Relaxed crystal structures

MnBe2 (P63/mmc), relaxed in PBE:
{"group": "P6_3/mmc", "cell": {"a": 4.167, "c": 6.788}, "sites": [["Mn", "4f", "1/3", "2/3", 0.0611], ["Be", "2a", 0, 0, 0], ["Be", "6h", 0.8297, 0.6594, 0.25]]}

Fe2CuBe3 (P63/mmc), relaxed in PBE:
{"group": "P6_3/mmc", "cell": {"a": 4.342, "c": 6.949}, "sites": [["Fe", "4f", "1/3", "2/3", 0.0667], ["Cu", "2a", 0, 0, 0], ["Be", "6h", 0.8259, 0.6518, 0.25]]}

Fe2NiBe3 (P63/mmc), relaxed in PBE:
{"group": "P6_3/mmc", "cell": {"a": 4.325, "c": 6.824}, "sites": [["Fe", "4f", "1/3", "2/3", 0.0643], ["Ni", "2a", 0, 0, 0], ["Be", "6h", 0.8281, 0.6562, 0.25]]}

LiFe2Be3 (P63/mmc), relaxed in PBE:
{"group": "P6_3/mmc", "cell": {"a": 4.304, "c": 6.851}, "sites": [["Fe", "4f", "1/3", "2/3", 0.0684], ["Li", "2a", 0, 0, 0], ["Be", "6h", 0.8251, 0.6502, 0.25]]}

YFe2 (P63/mmc), relaxed in PBE:
{"group": "P6_3/mmc", "cell": {"a": 5.173, "c": 8.365}, "sites": [["Y", "4f", "1/3", "2/3", 0.062], ["Fe", "2a", 0, 0, 0], ["Fe", "6h", 0.8356, 0.6712, 0.25]]}

Y2Fe3Co (P63/mmc), relaxed in PBE:
{"group": "P6_3/mmc", "cell": {"a": 5.152, "c": 8.422}, "sites": [["Y", "4f", "1/3", "2/3", 0.0614], ["Co", "2a", 0, 0, 0], ["Fe", "6h", 0.8352, 0.6704, 0.25]]}

Fe2Be3Zn (P63/mmc), relaxed in PBE:
{"group": "P6_3/mmc", "cell": {"a": 4.367, "c": 7.071}, "sites": [["Fe", "4f", "1/3", "2/3", 0.0659], ["Zn", "2a", 0, 0, 0], ["Be", "6h", 0.8236, 0.6472, 0.25]]}
